Relaxed structures from a DFT study of the etch step *OH + *OH → *O + H2O(g) (H2O forming from OH and a neighbouring OH; once the site has reacted with 2 HCl) on bare anatase TiO2(101)

They can include metastable forms and reference structures, such as a clean host or a free molecule. Learned potentials proposed many of the starting structures, and made any amorphous part.

A slab (96 O and 48 Ti atoms), relaxed in r2SCAN+rVV10 with the first 36 atoms held:
144
Lattice="11.3252 0 0 0 10.2475 0 0 0 27.5" pbc="T T F"
O 3.773 1.525 6
O 7.548 1.525 6
O 11.323 1.525 6
O 1.885 6.649 6
O 5.661 6.649 6
O 9.436 6.649 6
O 1.886 3.627 6.66
O 5.661 3.627 6.66
O 9.436 3.627 6.66
O 3.773 8.751 6.66
O 7.548 8.751 6.66
O 11.323 8.751 6.66
Ti 3.774 3.12 6.878
Ti 7.549 3.12 6.878
Ti 11.324 3.12 6.878
Ti 1.886 8.243 6.878
Ti 5.661 8.243 6.878
Ti 9.436 8.243 6.878
Ti 3.773 0.345 7.408
Ti 7.548 0.345 7.408
Ti 11.323 0.345 7.408
O 3.773 5.083 7.402
O 7.548 5.083 7.402
O 11.323 5.083 7.402
Ti 1.885 5.469 7.408
Ti 5.66 5.469 7.408
Ti 9.435 5.469 7.408
O 1.886 10.207 7.402
O 5.661 10.207 7.402
O 9.436 10.207 7.402
O 3.773 2.171 8.378
O 7.549 2.171 8.378
O 11.324 2.171 8.378
O 1.886 7.295 8.378
O 5.661 7.295 8.378
O 9.436 7.295 8.378
O 1.886 5.039 9.451
O 5.661 5.039 9.451
O 9.436 5.039 9.451
O 0 10.163 9.451
O 3.773 10.164 9.451
O 7.55 10.163 9.451
Ti 0 1.668 10.322
Ti 3.775 1.668 10.322
Ti 7.55 1.668 10.322
Ti 1.885 6.792 10.322
Ti 5.66 6.792 10.322
Ti 9.435 6.791 10.322
O 1.888 2.069 10.37
O 5.663 2.069 10.369
O 9.438 2.069 10.369
O 3.773 7.192 10.371
O 7.548 7.192 10.372
O 11.322 7.192 10.371
O 0 3.563 10.947
O 3.775 3.564 10.945
O 7.55 3.563 10.946
O 1.885 8.687 10.944
O 5.661 8.687 10.943
O 9.435 8.688 10.943
Ti 1.887 3.95 10.991
Ti 9.438 3.949 10.991
Ti 5.663 3.95 10.991
Ti 3.773 9.073 10.99
Ti 7.548 9.073 10.991
Ti 11.323 9.074 10.991
O 0 0.607 11.845
O 3.775 0.606 11.844
O 7.55 0.607 11.845
O 1.886 5.73 11.845
O 5.659 5.731 11.845
O 9.436 5.73 11.845
O 1.889 3.524 12.96
O 5.663 3.524 12.961
O 9.436 3.524 12.96
O 0 8.648 12.96
O 3.774 8.648 12.96
O 7.55 8.647 12.96
Ti 0 0.182 13.814
Ti 3.775 0.183 13.813
Ti 7.55 0.182 13.814
Ti 1.888 5.306 13.814
Ti 5.663 5.306 13.814
Ti 9.438 5.306 13.814
O 1.887 0.569 13.862
O 5.662 0.569 13.863
O 9.437 0.569 13.862
O 0 5.693 13.859
O 3.775 5.692 13.862
O 7.55 5.693 13.86
O 0 2.064 14.435
O 3.775 2.064 14.436
O 7.55 2.063 14.436
O 1.887 7.187 14.437
O 5.662 7.187 14.437
O 9.437 7.187 14.436
Ti 1.887 2.464 14.484
Ti 5.662 2.464 14.485
Ti 9.437 2.464 14.484
Ti 0 7.588 14.484
Ti 3.775 7.588 14.483
Ti 7.55 7.588 14.484
O 1.886 4.217 15.352
O 5.66 4.217 15.353
O 9.438 4.217 15.352
O 0 9.341 15.352
O 3.774 9.341 15.351
O 7.549 9.341 15.352
O 1.887 1.965 16.432
O 5.659 1.963 16.432
O 9.435 1.964 16.431
O 3.771 7.089 16.43
O 7.546 7.087 16.431
O 11.323 7.089 16.431
Ti 1.886 3.794 17.396
Ti 5.661 3.793 17.396
Ti 9.436 3.793 17.395
O 3.774 4.183 17.388
O 7.548 4.183 17.389
O 11.323 4.183 17.39
Ti 3.772 8.917 17.395
Ti 7.547 8.916 17.395
Ti 11.323 8.917 17.395
O 1.885 9.307 17.39
O 5.66 9.307 17.389
O 9.435 9.307 17.391
Ti 1.885 1.017 17.932
Ti 5.66 1.016 17.932
Ti 9.434 1.016 17.932
Ti 3.774 6.14 17.93
Ti 7.548 6.14 17.932
Ti 11.323 6.141 17.931
O 3.772 0.512 18.154
O 7.547 0.51 18.155
O 11.322 0.512 18.153
O 1.886 5.636 18.154
O 5.661 5.635 18.155
O 9.436 5.634 18.156
O 1.887 2.618 18.804
O 5.658 2.617 18.805
O 9.435 2.618 18.804
O 3.772 7.741 18.803
O 7.544 7.741 18.805
O 11.324 7.741 18.804

A slab (1 Cl, 1 H, 96 O and 48 Ti atoms), relaxed in r2SCAN+rVV10 with the first 36 atoms held:
146
Lattice="11.3252 0 0 0 10.2475 0 0 0 27.5" pbc="T T F"
O 3.773 1.525 6
O 7.548 1.525 6
O 11.323 1.525 6
O 1.885 6.649 6
O 5.661 6.649 6
O 9.436 6.649 6
O 1.886 3.627 6.66
O 5.661 3.627 6.66
O 9.436 3.627 6.66
O 3.773 8.751 6.66
O 7.548 8.751 6.66
O 11.323 8.751 6.66
Ti 3.774 3.12 6.878
Ti 7.549 3.12 6.878
Ti 11.324 3.12 6.878
Ti 1.886 8.243 6.878
Ti 5.661 8.243 6.878
Ti 9.436 8.243 6.878
Ti 3.773 0.345 7.408
Ti 7.548 0.345 7.408
Ti 11.323 0.345 7.408
O 3.773 5.083 7.402
O 7.548 5.083 7.402
O 11.323 5.083 7.402
Ti 1.885 5.469 7.408
Ti 5.66 5.469 7.408
Ti 9.435 5.469 7.408
O 1.886 10.207 7.402
O 5.661 10.207 7.402
O 9.436 10.207 7.402
O 3.773 2.171 8.378
O 7.549 2.171 8.378
O 11.324 2.171 8.378
O 1.886 7.295 8.378
O 5.661 7.295 8.378
O 9.436 7.295 8.378
O 7.548 10.166 9.448
O 1.886 5.033 9.465
O 5.659 5.039 9.452
O 9.439 5.039 9.452
O 3.774 10.167 9.452
O 11.323 10.167 9.452
Ti 3.774 1.671 10.32
Ti 7.549 1.672 10.319
Ti 11.322 1.67 10.32
Ti 1.887 6.776 10.308
Ti 5.66 6.794 10.32
Ti 9.438 6.794 10.321
O 1.886 2.072 10.373
O 5.661 2.072 10.371
O 9.437 2.072 10.371
O 0.002 7.189 10.373
O 3.77 7.189 10.373
O 7.549 7.193 10.368
O 1.886 8.688 10.934
O 5.659 8.689 10.936
O 9.438 8.689 10.936
O 0 3.563 10.955
O 3.773 3.563 10.955
O 7.549 3.565 10.95
Ti 1.885 3.93 11.034
Ti 5.661 3.952 10.995
Ti 9.436 3.952 10.995
Ti 0.004 9.071 10.992
Ti 3.767 9.072 10.992
Ti 7.548 9.072 10.986
O 0.01 0.616 11.847
O 3.761 0.616 11.847
O 7.549 0.61 11.838
O 5.662 5.736 11.842
O 9.435 5.736 11.842
O 1.886 5.728 11.852
O 1.886 3.518 13.016
O 5.65 3.535 12.963
O 9.448 3.534 12.964
O 0 8.663 12.952
O 3.772 8.663 12.952
O 7.548 8.658 12.951
Ti 3.778 0.202 13.807
Ti 7.547 0.2 13.802
Ti 11.319 0.203 13.806
Ti 1.887 5.298 13.773
Ti 5.664 5.324 13.812
Ti 9.437 5.321 13.813
O 1.886 0.594 13.903
O 5.658 0.589 13.855
O 9.439 0.59 13.855
O 0.003 5.699 13.859
O 3.77 5.7 13.858
O 7.549 5.704 13.857
O 7.549 2.082 14.41
O 1.886 7.204 14.416
O 5.661 7.2 14.425
O 9.437 7.201 14.425
O 3.775 2.068 14.49
O 11.323 2.068 14.49
Ti 5.662 2.483 14.492
Ti 9.431 2.48 14.492
Ti 0.006 7.593 14.472
Ti 3.763 7.592 14.472
Ti 7.548 7.604 14.478
Ti 1.884 2.429 14.63
O 3.777 9.352 15.334
O 7.549 9.359 15.334
O 11.321 9.352 15.334
O 5.661 4.243 15.351
O 9.435 4.244 15.351
O 1.886 4.271 15.385
O 5.722 2.007 16.431
O 9.377 2.007 16.43
O 0.004 7.116 16.417
O 3.769 7.117 16.417
O 7.549 7.112 16.428
O 1.886 2.063 16.582
Ti 1.888 3.879 17.272
Ti 5.659 3.836 17.394
Ti 9.441 3.836 17.394
O 3.774 4.239 17.382
O 7.549 4.223 17.4
O 11.323 4.24 17.382
Ti 7.549 8.936 17.389
Ti 3.806 8.968 17.352
Ti 11.293 8.968 17.354
O 5.676 9.333 17.351
O 9.421 9.333 17.35
O 1.886 9.388 17.378
Ti 5.682 1.057 17.929
Ti 9.416 1.057 17.929
Ti -0.001 6.197 17.935
Ti 3.774 6.197 17.935
Ti 7.549 6.171 17.935
O 3.817 0.561 18.068
O 11.28 0.56 18.069
O 7.549 0.525 18.183
Ti 1.887 0.885 18.203
O 1.886 5.689 18.163
O 5.66 5.676 18.16
O 9.437 5.676 18.16
O 5.643 2.658 18.802
O 9.455 2.658 18.801
O 3.79 7.808 18.778
O 7.549 7.775 18.803
O 11.308 7.808 18.778
O 1.886 2.77 18.901
H 1.886 2.953 19.844
Cl 1.887 0.287 20.395

A slab (1 Cl, 1 H, 96 O and 48 Ti atoms), relaxed in r2SCAN+rVV10 with the first 36 atoms held:
146
Lattice="11.3252 0 0 0 10.2475 0 0 0 27.5" pbc="T T F"
O 3.773 1.525 6
O 7.548 1.525 6
O 11.323 1.525 6
O 1.885 6.649 6
O 5.661 6.649 6
O 9.436 6.649 6
O 1.886 3.627 6.66
O 5.661 3.627 6.66
O 9.436 3.627 6.66
O 3.773 8.751 6.66
O 7.548 8.751 6.66
O 11.323 8.751 6.66
Ti 3.774 3.12 6.878
Ti 7.549 3.12 6.878
Ti 11.324 3.12 6.878
Ti 1.886 8.243 6.878
Ti 5.661 8.243 6.878
Ti 9.436 8.243 6.878
Ti 3.773 0.345 7.408
Ti 7.548 0.345 7.408
Ti 11.323 0.345 7.408
O 3.773 5.083 7.402
O 7.548 5.083 7.402
O 11.323 5.083 7.402
Ti 1.885 5.469 7.408
Ti 5.66 5.469 7.408
Ti 9.435 5.469 7.408
O 1.886 10.207 7.402
O 5.661 10.207 7.402
O 9.436 10.207 7.402
O 3.773 2.171 8.378
O 7.549 2.171 8.378
O 11.324 2.171 8.378
O 1.886 7.295 8.378
O 5.661 7.295 8.378
O 9.436 7.295 8.378
O 1.887 5.044 9.45
O 5.662 5.042 9.449
O 9.436 5.044 9.451
O 3.773 10.161 9.452
O 7.55 10.162 9.454
O 11.323 10.158 9.467
Ti 11.319 1.637 10.315
Ti 3.776 1.67 10.321
Ti 7.551 1.668 10.322
Ti 1.884 6.804 10.308
Ti 5.662 6.797 10.319
Ti 9.437 6.795 10.32
O 1.884 2.066 10.369
O 5.661 2.068 10.369
O 9.437 2.064 10.373
O -0.001 7.194 10.378
O 3.772 7.195 10.371
O 7.549 7.195 10.373
O 3.773 3.563 10.937
O 7.55 3.564 10.938
O 11.324 3.566 10.931
O 5.661 8.689 10.95
Ti 1.876 3.935 10.977
Ti 5.663 3.949 10.985
Ti 9.444 3.946 10.988
O 1.886 8.687 10.952
O 9.437 8.687 10.956
Ti 3.774 9.077 10.994
Ti 7.55 9.076 10.998
Ti 11.322 9.061 11.057
O 3.772 0.611 11.844
O 7.546 0.611 11.845
O 1.877 5.738 11.843
O 5.66 5.734 11.839
O 9.443 5.737 11.845
O 0 0.611 11.857
O 1.881 3.535 12.949
O 9.444 3.535 12.95
O 5.663 3.535 12.953
O 0 8.647 13.006
O 3.767 8.657 12.965
O 7.556 8.657 12.968
Ti 11.314 0.141 13.818
Ti 3.783 0.195 13.814
Ti 7.551 0.196 13.817
Ti 5.663 5.324 13.802
Ti 9.436 5.326 13.802
Ti 1.879 5.357 13.752
O 1.883 0.576 13.865
O 5.662 0.577 13.861
O 9.438 0.575 13.86
O 0 5.705 13.896
O 3.769 5.715 13.854
O 7.548 5.711 13.857
O 0.001 2.076 14.44
O 3.775 2.074 14.422
O 7.547 2.075 14.426
Ti 1.873 2.445 14.447
O 5.661 7.204 14.419
Ti 5.662 2.481 14.479
Ti 9.445 2.471 14.471
O 1.887 7.193 14.474
O 9.434 7.193 14.47
Ti 3.777 7.602 14.491
Ti 7.548 7.603 14.496
Ti 11.317 7.561 14.666
O 1.898 4.236 15.326
O 5.653 4.235 15.34
O 9.42 4.229 15.332
O 3.77 9.366 15.356
O 7.547 9.363 15.359
O 11.313 9.374 15.389
O 1.916 2.007 16.438
O 5.656 1.988 16.431
O 9.431 1.991 16.415
O 3.835 7.133 16.434
O 7.513 7.125 16.44
O 11.31 7.138 16.538
Ti 1.848 3.963 17.21
O 11.319 4.25 17.327
Ti 5.652 3.82 17.386
Ti 9.426 3.848 17.354
O 3.771 4.211 17.376
O 7.537 4.22 17.363
Ti 11.291 8.892 17.408
Ti 3.786 8.954 17.397
Ti 7.549 8.953 17.404
O 5.649 9.347 17.41
O 9.429 9.337 17.418
O 1.877 9.378 17.381
Ti 1.865 0.995 17.88
Ti 5.66 1.056 17.94
Ti 9.441 1.069 17.928
Ti 3.798 6.177 17.93
Ti 7.535 6.175 17.941
O 1.913 5.703 18.027
O 7.544 0.556 18.146
O 9.401 5.683 18.127
O 3.751 0.563 18.163
O 11.324 0.573 18.153
O 5.658 5.653 18.181
Ti 11.296 6.123 18.309
O 1.792 2.711 18.839
O 5.656 2.655 18.805
O 9.447 2.676 18.776
O 3.751 7.782 18.802
O 7.537 7.782 18.81
O 11.316 7.837 18.894
H 1.223 3.069 19.544
Cl 0.131 5.089 20.365

A slab (2 Cl, 2 H, 96 O and 48 Ti atoms), relaxed in r2SCAN+rVV10 with the first 36 atoms held:
148
Lattice="11.3252 0 0 0 10.2475 0 0 0 27.5" pbc="T T F"
O 3.773 1.525 6
O 7.548 1.525 6
O 11.323 1.525 6
O 1.885 6.649 6
O 5.661 6.649 6
O 9.436 6.649 6
O 1.886 3.627 6.66
O 5.661 3.627 6.66
O 9.436 3.627 6.66
O 3.773 8.751 6.66
O 7.548 8.751 6.66
O 11.323 8.751 6.66
Ti 3.774 3.12 6.878
Ti 7.549 3.12 6.878
Ti 11.324 3.12 6.878
Ti 1.886 8.243 6.878
Ti 5.661 8.243 6.878
Ti 9.436 8.243 6.878
Ti 3.773 0.345 7.408
Ti 7.548 0.345 7.408
Ti 11.323 0.345 7.408
O 3.773 5.083 7.402
O 7.548 5.083 7.402
O 11.323 5.083 7.402
Ti 1.885 5.469 7.408
Ti 5.66 5.469 7.408
Ti 9.435 5.469 7.408
O 1.886 10.207 7.402
O 5.661 10.207 7.402
O 9.436 10.207 7.402
O 3.773 2.171 8.378
O 7.549 2.171 8.378
O 11.324 2.171 8.378
O 1.886 7.295 8.378
O 5.661 7.295 8.378
O 9.436 7.295 8.378
O 1.887 5.046 9.447
O 5.661 5.046 9.448
O 9.437 5.048 9.449
O 3.775 10.16 9.453
O 7.549 10.157 9.47
O 11.322 10.156 9.467
Ti 7.547 1.636 10.315
Ti 11.321 1.64 10.314
Ti 3.779 1.671 10.321
Ti 1.886 6.809 10.305
Ti 5.664 6.799 10.318
Ti 9.435 6.808 10.306
O 1.885 2.065 10.366
O 5.663 2.064 10.371
O 9.436 2.062 10.37
O 3.772 7.197 10.372
O 7.55 7.197 10.38
O 11.323 7.197 10.377
O 3.774 3.563 10.932
O 7.55 3.566 10.926
O 11.323 3.565 10.925
Ti 1.877 3.934 10.971
Ti 5.672 3.945 10.983
Ti 9.434 3.931 10.975
O 1.886 8.688 10.957
O 5.661 8.688 10.961
O 9.437 8.686 10.966
Ti 3.775 9.08 11
Ti 7.548 9.062 11.068
Ti 11.322 9.064 11.058
O 3.771 0.614 11.843
O 1.875 5.741 11.837
O 5.667 5.74 11.84
O 9.435 5.743 11.842
O 7.55 0.615 11.859
O 11.323 0.614 11.856
O 1.881 3.543 12.942
O 5.671 3.544 12.944
O 9.44 3.543 12.94
O 3.773 8.666 12.973
O 7.553 8.657 13.012
O 11.322 8.655 13.01
Ti 1.88 5.373 13.742
Ti 9.43 5.375 13.743
Ti 3.786 0.204 13.818
Ti 7.542 0.152 13.822
Ti 11.321 0.153 13.818
Ti 5.665 5.341 13.792
O 1.884 0.583 13.862
O 5.664 0.581 13.86
O 9.436 0.579 13.866
O 3.769 5.731 13.851
O 7.549 5.721 13.893
O 11.321 5.722 13.891
O 0.002 2.083 14.429
O 3.775 2.083 14.413
O 7.552 2.084 14.43
Ti 1.876 2.457 14.438
Ti 9.433 2.452 14.437
Ti 5.673 2.484 14.466
O 1.886 7.207 14.458
O 5.659 7.207 14.453
O 9.434 7.199 14.496
Ti 3.777 7.612 14.501
Ti 7.54 7.574 14.68
Ti 11.32 7.577 14.664
O 1.896 4.249 15.314
O 5.639 4.242 15.323
O 9.428 4.245 15.306
O 3.771 9.387 15.363
O 7.539 9.393 15.396
O 11.312 9.394 15.391
O 1.91 2.026 16.438
O 5.656 2.009 16.415
O 9.457 2.029 16.43
O 3.795 7.168 16.441
O 0.023 7.174 16.538
O 7.51 7.169 16.542
Ti 1.84 3.975 17.196
Ti 9.389 4.003 17.184
Ti 5.644 3.868 17.344
O 7.538 4.272 17.321
O 11.319 4.259 17.313
O 3.761 4.235 17.365
Ti 7.517 8.915 17.42
Ti 11.305 8.915 17.412
Ti 3.785 8.981 17.407
O 1.865 9.411 17.4
O 5.645 9.367 17.444
O 9.425 9.398 17.412
Ti 1.867 1.029 17.89
Ti 9.424 1.032 17.88
Ti 5.671 1.101 17.935
Ti 3.783 6.204 17.934
O 1.902 5.715 18.036
O 9.435 5.744 18
O 7.548 0.606 18.147
O 5.628 5.703 18.121
O 3.747 0.601 18.154
O 11.304 0.615 18.166
Ti 7.524 6.139 18.327
Ti 11.313 6.144 18.298
O 1.79 2.739 18.843
O 5.664 2.704 18.777
O 9.374 2.752 18.817
O 3.737 7.81 18.808
O 7.54 7.863 18.9
O 11.304 7.862 18.893
H 1.223 3.108 19.543
H 8.911 3.143 19.578
Cl 0.055 5.087 20.344
Cl 7.661 5.115 20.366

A slab (2 Cl, 2 H, 96 O and 48 Ti atoms), relaxed in r2SCAN+rVV10 with the first 36 atoms held:
148
Lattice="11.3252 0 0 0 10.2475 0 0 0 27.5" pbc="T T F"
O 3.773 1.525 6
O 7.548 1.525 6
O 11.323 1.525 6
O 1.885 6.649 6
O 5.661 6.649 6
O 9.436 6.649 6
O 1.886 3.627 6.66
O 5.661 3.627 6.66
O 9.436 3.627 6.66
O 3.773 8.751 6.66
O 7.548 8.751 6.66
O 11.323 8.751 6.66
Ti 3.774 3.12 6.878
Ti 7.549 3.12 6.878
Ti 11.324 3.12 6.878
Ti 1.886 8.243 6.878
Ti 5.661 8.243 6.878
Ti 9.436 8.243 6.878
Ti 3.773 0.345 7.408
Ti 7.548 0.345 7.408
Ti 11.323 0.345 7.408
O 3.773 5.083 7.402
O 7.548 5.083 7.402
O 11.323 5.083 7.402
Ti 1.885 5.469 7.408
Ti 5.66 5.469 7.408
Ti 9.435 5.469 7.408
O 1.886 10.207 7.402
O 5.661 10.207 7.402
O 9.436 10.207 7.402
O 3.773 2.171 8.378
O 7.549 2.171 8.378
O 11.324 2.171 8.378
O 1.886 7.295 8.378
O 5.661 7.295 8.378
O 9.436 7.295 8.378
O 1.889 5.043 9.45
O 5.662 5.035 9.462
O 9.433 5.043 9.451
O 3.772 10.165 9.453
O 7.551 10.166 9.454
O 11.323 10.16 9.464
Ti 11.32 1.64 10.312
Ti 3.775 1.672 10.319
Ti 7.552 1.671 10.32
Ti 1.885 6.807 10.307
Ti 5.663 6.781 10.305
Ti 9.437 6.797 10.318
O 1.885 2.07 10.369
O 5.661 2.071 10.37
O 9.437 2.068 10.372
O -0.001 7.194 10.375
O 3.775 7.193 10.373
O 7.545 7.193 10.375
O 3.774 3.562 10.95
O 7.549 3.563 10.949
O 11.324 3.568 10.938
O 1.888 8.688 10.946
O 5.661 8.689 10.941
O 9.435 8.689 10.949
Ti 1.876 3.938 10.982
Ti 5.662 3.931 11.027
Ti 9.444 3.948 10.992
Ti 3.779 9.075 10.996
Ti 7.544 9.074 10.999
Ti 11.321 9.06 11.053
O 3.785 0.62 11.846
O 7.534 0.62 11.848
O 1.876 5.744 11.84
O 5.659 5.731 11.845
O 9.444 5.741 11.842
O 0 0.614 11.851
O 1.893 3.546 12.952
O 5.664 3.528 13.009
O 9.431 3.544 12.953
O 0 8.658 12.998
O 3.769 8.672 12.958
O 7.555 8.672 12.959
Ti 3.777 0.214 13.807
Ti 7.556 0.216 13.81
Ti 11.314 0.156 13.807
Ti 5.664 5.317 13.762
Ti 9.436 5.341 13.801
Ti 1.879 5.373 13.752
O 1.885 0.596 13.858
O 5.661 0.6 13.903
O 9.436 0.596 13.853
O 0 5.716 13.891
O 3.773 5.722 13.852
O 7.544 5.718 13.854
O 0.001 2.094 14.416
O 5.662 7.221 14.397
O 3.775 2.079 14.471
O 7.548 2.078 14.481
Ti 1.868 2.463 14.455
Ti 9.447 2.487 14.479
O 1.888 7.206 14.462
O 9.433 7.204 14.457
Ti 3.786 7.607 14.48
Ti 7.54 7.608 14.484
Ti 5.66 2.445 14.618
Ti 11.317 7.574 14.66
O 1.897 4.262 15.325
O 9.419 4.253 15.331
O 3.763 9.377 15.339
O 7.554 9.374 15.341
O 5.653 4.287 15.371
O 11.313 9.39 15.373
O 1.866 2.049 16.436
O 9.491 2.03 16.415
O 3.844 7.161 16.422
O 7.507 7.152 16.426
O 11.309 7.157 16.532
O 5.65 2.085 16.581
Ti 1.852 4.003 17.213
Ti 5.654 3.894 17.258
O 11.319 4.292 17.334
O 1.861 9.402 17.346
Ti 9.425 3.889 17.353
O 3.771 4.264 17.37
O 7.539 4.271 17.355
Ti 11.293 8.904 17.399
Ti 3.757 9.004 17.36
Ti 7.578 8.998 17.362
O 5.65 9.428 17.389
O 9.444 9.36 17.384
Ti 1.849 1.029 17.874
Ti 9.464 1.106 17.925
Ti 3.801 6.231 17.933
Ti 7.532 6.227 17.944
O 1.916 5.743 18.033
O 3.708 0.607 18.09
O 7.586 0.601 18.069
O 9.399 5.722 18.135
O 11.324 0.584 18.182
Ti 5.672 0.925 18.217
O 5.659 5.7 18.19
Ti 11.297 6.146 18.32
O 1.803 2.749 18.838
O 9.429 2.715 18.773
O 3.739 7.846 18.777
O 7.547 7.844 18.783
O 5.666 2.805 18.902
O 11.318 7.865 18.892
H 1.231 3.102 19.543
H 5.699 3.005 19.841
Cl 5.657 0.322 20.402
Cl 0.132 5.112 20.372

A slab (2 Cl, 2 H, 96 O and 48 Ti atoms), relaxed in r2SCAN+rVV10 with the first 36 atoms held:
148
Lattice="11.3252 0 0 0 10.2475 0 0 0 27.5" pbc="T T F"
O 3.773 1.525 6
O 7.548 1.525 6
O 11.323 1.525 6
O 1.885 6.649 6
O 5.661 6.649 6
O 9.436 6.649 6
O 1.886 3.627 6.66
O 5.661 3.627 6.66
O 9.436 3.627 6.66
O 3.773 8.751 6.66
O 7.548 8.751 6.66
O 11.323 8.751 6.66
Ti 3.774 3.12 6.878
Ti 7.549 3.12 6.878
Ti 11.324 3.12 6.878
Ti 1.886 8.243 6.878
Ti 5.661 8.243 6.878
Ti 9.436 8.243 6.878
Ti 3.773 0.345 7.408
Ti 7.548 0.345 7.408
Ti 11.323 0.345 7.408
O 3.773 5.083 7.402
O 7.548 5.083 7.402
O 11.323 5.083 7.402
Ti 1.885 5.469 7.408
Ti 5.66 5.469 7.408
Ti 9.435 5.469 7.408
O 1.886 10.207 7.402
O 5.661 10.207 7.402
O 9.436 10.207 7.402
O 3.773 2.171 8.378
O 7.549 2.171 8.378
O 11.324 2.171 8.378
O 1.886 7.295 8.378
O 5.661 7.295 8.378
O 9.436 7.295 8.378
O 5.663 5.042 9.449
O 3.772 10.164 9.449
O 1.884 5.043 9.45
O 9.435 5.038 9.464
O 7.55 10.165 9.455
O 11.324 10.161 9.469
Ti 11.321 1.641 10.315
Ti 3.776 1.674 10.319
Ti 7.549 1.67 10.32
Ti 1.883 6.808 10.307
Ti 5.664 6.801 10.318
Ti 9.438 6.777 10.302
O 1.884 2.069 10.369
O 5.661 2.071 10.369
O 9.438 2.067 10.375
O 3.772 7.197 10.368
O 7.553 7.194 10.375
O 11.321 7.193 10.379
O 3.772 3.565 10.943
O 7.55 3.563 10.947
O 11.323 3.565 10.941
O 1.884 8.688 10.949
O 5.663 8.69 10.945
O 9.438 8.689 10.949
Ti 1.876 3.939 10.98
Ti 9.443 3.924 11.037
Ti 5.663 3.952 10.988
Ti 3.774 9.076 10.991
Ti 7.558 9.074 11
Ti 11.314 9.06 11.056
O 3.772 0.615 11.838
O 7.558 0.62 11.848
O 1.879 5.743 11.839
O 5.659 5.74 11.836
O 9.446 5.737 11.849
O 11.313 0.618 11.861
O 1.866 3.544 12.953
O 5.673 3.546 12.955
O 9.444 3.53 13
O 3.767 8.668 12.959
O 7.559 8.673 12.962
O 11.322 8.661 13.002
Ti 3.782 0.211 13.804
Ti 7.546 0.218 13.81
Ti 11.317 0.167 13.815
Ti 5.665 5.342 13.798
Ti 9.439 5.319 13.754
Ti 1.881 5.375 13.752
O 3.771 5.73 13.846
O 7.553 5.724 13.849
O 1.881 0.598 13.861
O 5.663 0.597 13.857
O 9.439 0.6 13.905
O 11.323 5.716 13.89
O 3.775 2.093 14.401
O 5.663 7.218 14.412
O 0.001 2.082 14.498
O 7.546 2.082 14.471
Ti 1.877 2.466 14.455
Ti 5.659 2.5 14.486
O 1.886 7.206 14.466
O 9.436 7.21 14.456
Ti 3.779 7.617 14.488
Ti 7.56 7.61 14.487
Ti 9.443 2.437 14.63
Ti 11.308 7.572 14.644
O 1.908 4.265 15.324
O 5.657 4.262 15.336
O 3.77 9.384 15.343
O 7.549 9.378 15.344
O 9.42 4.284 15.351
O 11.322 9.383 15.376
O 5.608 2.032 16.431
O 1.966 2.054 16.44
O 3.831 7.157 16.436
O 7.513 7.157 16.428
O 11.307 7.165 16.532
O 9.412 2.099 16.565
Ti 9.431 3.942 17.233
Ti 1.856 4.005 17.212
O 0.002 4.321 17.296
Ti 5.661 3.864 17.382
O 3.776 4.261 17.371
O 7.537 4.278 17.354
Ti 11.319 8.942 17.378
Ti 3.789 8.976 17.392
Ti 7.526 9.009 17.365
O 1.892 9.405 17.355
O 5.643 9.377 17.374
O 9.439 9.427 17.41
Ti 1.884 1.034 17.874
Ti 5.643 1.098 17.938
Ti 3.803 6.211 17.941
Ti 7.533 6.235 17.946
O 0.042 0.623 18.075
O 7.509 0.606 18.077
O 1.917 5.736 18.061
O 9.4 5.741 18.123
O 3.757 0.577 18.185
Ti 9.442 0.956 18.221
O 5.662 5.696 18.192
Ti 11.296 6.18 18.28
O 5.669 2.7 18.8
O 1.804 2.754 18.828
O 3.758 7.82 18.804
O 7.532 7.852 18.785
O 9.502 2.853 18.864
O 0.012 7.886 18.873
H 1.287 3.124 19.567
H 9.752 3.183 19.738
Cl 9.453 0.38 20.403
Cl 0.06 5.048 20.351
